Relaxed structures from a DFT study of the CsCl-type RuAl(110) / about 5 Å of melt-quenched TiN / CsCl-type RuAl(110) junction

They can include metastable forms and reference structures, such as a clean host or a free molecule. Learned potentials proposed many of the starting structures, and made any amorphous part.

One of the parted halves (Al30N17Ru30Ti17), relaxed in r2SCAN with the first 24 atoms held:
94
Lattice="8.9491 0 0 2.983 8.4373 0 0 0 38" pbc="T T F"
Al 0.608 0.413 28.634
Al 3.591 0.413 28.634
Al 6.574 0.413 28.634
Ru 2.099 2.522 28.634
Ru 5.082 2.522 28.634
Ru 8.065 2.522 28.634
Al 3.591 4.632 28.634
Al 6.574 4.632 28.634
Al 9.557 4.632 28.634
Ru 5.082 6.741 28.634
Ru 8.065 6.741 28.634
Ru 11.048 6.741 28.634
Ru 2.099 0.413 30.743
Ru 5.082 0.413 30.743
Ru 8.065 0.413 30.743
Al 3.591 2.522 30.743
Al 6.574 2.522 30.743
Al 9.557 2.522 30.743
Ru 2.099 4.632 30.743
Ru 5.082 4.632 30.743
Ru 8.065 4.632 30.743
Al 3.591 6.741 30.743
Al 6.574 6.741 30.743
Al 9.557 6.741 30.743
N 4.329 2.901 16.504
N 7.456 3.331 16.507
N 5.841 6.072 16.611
N 1.501 1.073 17.085
Ti 4.495 4.764 17.138
Ti 7.62 5.239 17.062
Ti 9.098 2.613 17.178
Ti 9.116 8.228 17.239
Ti 5.956 2.61 17.379
Ti 4.815 7.529 17.391
N 9.626 4.383 17.466
Ti 3.323 1.599 17.582
Ti 10.839 5.824 17.722
N 10.549 7.844 18.269
N 5.284 0.968 18.53
N 3.807 6.281 18.618
N 5.255 3.813 18.893
N 5.902 8.123 18.872
N 7.709 5.542 18.956
N 8.683 2.268 19.064
N 2.837 2.502 19.156
Ti 1.355 1.229 19.564
Ti 9.105 4.227 19.586
Ti 7.703 7.47 19.58
Ti 7.12 1.062 19.681
Ti 3.464 4.468 19.67
N 10.63 5.279 19.801
Ti 11.188 7.118 20.005
Ti 4.63 2.193 20.055
Ti 5 6.95 20.125
Ti 6.472 4.705 20.224
N 9.58 7.94 20.886
N 3.709 8.184 20.885
N 3.699 3.548 21.302
Ru 2.09 4.721 21.949
Ru 5.256 0.488 22.087
Ru 8.117 0.49 22.137
Ru 5.005 4.735 22.177
Ru 8.05 4.65 22.201
Ru 2.01 0.443 22.286
Al 6.593 2.602 22.342
Al 9.569 2.624 22.352
Al 9.509 6.69 22.39
Al 6.644 6.847 22.35
Al 3.57 6.768 22.537
Al 3.55 2.297 22.587
Al 3.61 0.387 24.433
Al 6.581 0.407 24.409
Ru 2.072 2.535 24.444
Ru 5.107 2.524 24.421
Ru 8.068 2.501 24.384
Al 6.577 4.625 24.397
Al 9.554 4.62 24.406
Ru 5.11 6.709 24.435
Ru 8.069 6.739 24.412
Ru 11.016 6.716 24.421
Al 0.609 0.401 24.456
Al 3.57 4.616 24.452
Ru 2.105 0.419 26.539
Ru 5.087 0.416 26.534
Ru 8.06 0.402 26.532
Al 3.596 2.527 26.538
Al 6.59 2.526 26.536
Al 9.537 2.524 26.544
Ru 2.095 4.633 26.54
Ru 5.084 4.629 26.533
Ru 8.062 4.631 26.521
Al 3.592 6.745 26.535
Al 6.578 6.742 26.546
Al 9.551 6.741 26.544

One of the parted halves (Al30N17Ru30Ti17, net moment 4.3 μB), relaxed in r2SCAN with the first 24 atoms held:
94
Lattice="8.9491 0 0 2.983 8.4373 0 0 0 38" pbc="T T F"
Al 0.608 0.413 28.634
Al 3.591 0.413 28.634
Al 6.574 0.413 28.634
Ru 2.099 2.522 28.634
Ru 5.082 2.522 28.634
Ru 8.065 2.522 28.634
Al 3.591 4.632 28.634
Al 6.574 4.632 28.634
Al 9.557 4.632 28.634
Ru 5.082 6.741 28.634
Ru 8.065 6.741 28.634
Ru 11.048 6.741 28.634
Ru 2.099 0.413 30.743
Ru 5.082 0.413 30.743
Ru 8.065 0.413 30.743
Al 3.591 2.522 30.743
Al 6.574 2.522 30.743
Al 9.557 2.522 30.743
Ru 2.099 4.632 30.743
Ru 5.082 4.632 30.743
Ru 8.065 4.632 30.743
Al 3.591 6.741 30.743
Al 6.574 6.741 30.743
Al 9.557 6.741 30.743
N 4.338 2.924 16.51
N 7.49 3.261 16.57
N 5.886 6.078 16.643
N 1.565 1.061 16.9
Ti 7.666 5.193 17.097
Ti 9.143 2.552 17.218
Ti 4.519 4.785 17.154
Ti 9.112 8.185 17.21
Ti 5.938 2.562 17.376
Ti 4.838 7.56 17.368
N 9.645 4.333 17.487
Ti 3.293 1.606 17.579
Ti 10.826 5.812 17.709
N 10.545 7.846 18.257
N 5.281 0.96 18.54
N 3.8 6.29 18.576
N 5.281 3.826 18.869
N 5.877 8.178 18.876
N 7.761 5.554 18.969
N 8.762 2.216 19.131
N 2.842 2.525 19.15
Ti 9.13 4.198 19.618
Ti 7.712 7.515 19.618
Ti 7.144 1.051 19.675
Ti 3.486 4.49 19.67
Ti 1.446 1.279 19.797
N 10.643 5.273 19.799
Ti 11.184 7.111 19.988
Ti 4.658 2.215 20.056
Ti 4.995 6.946 20.096
Ti 6.496 4.741 20.211
N 9.583 7.937 20.885
N 3.7 8.096 20.94
N 3.714 3.549 21.292
Ru 2.082 4.697 21.939
Ru 5.256 0.491 22.08
Ru 8.109 0.479 22.147
Ru 5.013 4.731 22.17
Ru 8.048 4.653 22.204
Ru 2.013 0.466 22.29
Al 6.598 2.605 22.338
Al 6.638 6.847 22.345
Al 9.553 2.623 22.372
Al 9.511 6.684 22.39
Al 3.575 6.751 22.531
Al 3.561 2.308 22.586
Al 3.611 0.39 24.431
Al 6.581 0.403 24.411
Ru 2.074 2.535 24.439
Ru 5.11 2.524 24.422
Ru 8.062 2.501 24.388
Al 6.576 4.627 24.398
Al 9.552 4.619 24.411
Ru 5.109 6.711 24.427
Ru 8.068 6.741 24.408
Ru 11.019 6.711 24.416
Al 0.604 0.398 24.464
Al 3.575 4.614 24.452
Ru 2.106 0.417 26.537
Ru 5.086 0.414 26.534
Ru 8.058 0.4 26.532
Al 3.595 2.525 26.537
Al 6.589 2.524 26.539
Al 9.538 2.522 26.543
Ru 2.096 4.631 26.54
Ru 5.084 4.628 26.534
Ru 8.061 4.63 26.521
Al 3.592 6.745 26.534
Al 6.578 6.741 26.545
Al 9.551 6.738 26.542
